Relaxed structures: P-6m2 MoP(10-10) on Fm-3m BaTe(100)

5 cells of MoP(10-10) on 2 of BaTe(100), with [2-423] along [001]; the film is strained by −1.3% and −2.8% in the plane and +1.3% along its normal. The learned potential PET-MAD placed the film on the substrate, for up to three pairs of terminations. DFT then relaxed up to 6 Å on each side of the interface, with the rest of the substrate held and the rest of the film rigid, and the same atoms of each slab alone.

The interface (12 Ba, 25 Mo, 25 P and 12 Te atoms), relaxed in r2SCAN+rVV10:
74
Lattice="4.9642 4.9642 0 -4.9642 4.9642 0 0 0 46.08" pbc="T T F"
Te 0.005 0.005 6.712
Te 0.005 4.969 6.712
Ba -2.476 2.485 6.791
Ba -2.476 7.449 6.791
Ba 0.006 0.006 10.192
Te -2.478 2.489 10.213
Te 2.486 2.489 10.213
Ba 0.006 4.97 10.192
Te 0 0 13.714
Ba -2.482 2.482 13.714
Ba 2.482 2.482 13.714
Te 0 4.964 13.714
Ba 0 0 17.224
Te -2.482 2.482 17.224
Te 2.482 2.482 17.224
Ba 0 4.964 17.224
Te -0.002 4.96 20.75
Ba -2.483 7.442 20.729
Ba 2.481 7.442 20.714
Te -0.001 9.924 20.753
Te 2.479 7.437 24.069
Ba -0.003 4.955 24.306
Ba -0.003 9.919 24.32
Te -2.485 7.437 24.487
P -0.494 3.468 27.163
P -3.477 4.454 27.172
P 3.473 5.454 27.172
P 0.49 6.44 27.163
P -2.484 7.436 27.191
Mo 0.486 1.482 28.253
Mo 1.487 4.466 28.263
Mo -1.491 5.442 28.263
Mo 2.48 7.436 28.279
Mo -0.491 8.426 28.253
P -0.991 1.977 30.093
P 2.975 3.961 30.086
P -0.002 4.954 30.098
P -2.979 5.947 30.086
P 0.987 7.931 30.093
Mo 0.992 2.969 31.055
Mo -1.988 3.96 31.057
Mo 1.984 5.949 31.057
Mo -0.996 6.939 31.055
Mo -0.002 9.918 31.059
P -0.498 3.465 32.923
P -3.477 4.458 32.923
P 3.473 5.451 32.923
P 0.494 6.443 32.923
P -2.484 7.436 32.923
Mo 0.494 1.479 33.884
Mo 1.487 4.458 33.884
Mo -1.492 5.451 33.884
Mo 2.48 7.436 33.884
Mo -0.499 8.429 33.884
P -0.997 1.976 35.753
P 2.974 3.962 35.753
P -0.004 4.955 35.753
P -2.982 5.948 35.753
P 0.989 7.934 35.753
Mo 0.99 2.968 36.711
Mo -1.989 3.961 36.711
Mo 1.982 5.947 36.711
Mo -0.996 6.94 36.711
Mo -0.003 9.918 36.711
P -0.499 3.466 38.611
P -3.477 4.459 38.611
P 3.473 5.452 38.611
P 0.494 6.444 38.611
P -2.484 7.437 38.611
Mo 0.495 1.481 39.373
Mo 1.488 4.459 39.373
Mo -1.491 5.452 39.373
Mo 2.48 7.438 39.373
Mo -0.498 8.431 39.373

The strained slab of P-6m2 MoP(10-10) alone (25 Mo and 25 P atoms), relaxed in r2SCAN+rVV10:
50
Lattice="4.9642 4.9642 0 -4.9642 4.9642 0 0 0 25.6" pbc="T T F"
P -0.497 3.469 6.678
P -3.476 4.462 6.678
P 3.474 5.455 6.678
P 0.496 6.447 6.678
P -2.483 7.44 6.678
Mo 0.496 1.483 7.752
Mo 1.489 4.462 7.752
Mo -1.49 5.454 7.752
Mo 2.482 7.44 7.752
Mo -0.497 8.433 7.752
P -0.994 1.98 9.571
P 2.978 3.965 9.571
P -0.001 4.958 9.571
P -2.979 5.951 9.571
P 0.992 7.936 9.571
Mo 0.992 2.972 10.536
Mo -1.986 3.965 10.536
Mo 1.985 5.951 10.536
Mo -0.993 6.944 10.536
Mo -0.001 9.922 10.536
P -0.497 3.469 12.402
P -3.475 4.462 12.402
P 3.475 5.455 12.402
P 0.496 6.447 12.402
P -2.482 7.44 12.402
Mo 0.496 1.483 13.363
Mo 1.488 4.462 13.363
Mo -1.49 5.455 13.363
Mo 2.481 7.44 13.363
Mo -0.497 8.433 13.363
P -0.995 1.98 15.231
P 2.976 3.966 15.231
P -0.002 4.959 15.231
P -2.981 5.952 15.231
P 0.991 7.938 15.231
Mo 0.991 2.972 16.189
Mo -1.987 3.965 16.189
Mo 1.984 5.951 16.189
Mo -0.995 6.944 16.189
Mo -0.002 9.922 16.189
P -0.497 3.47 18.09
P -3.476 4.463 18.09
P 3.474 5.456 18.09
P 0.496 6.448 18.09
P -2.483 7.441 18.09
Mo 0.496 1.485 18.851
Mo 1.489 4.463 18.851
Mo -1.489 5.456 18.851
Mo 2.482 7.442 18.851
Mo -0.496 8.435 18.851
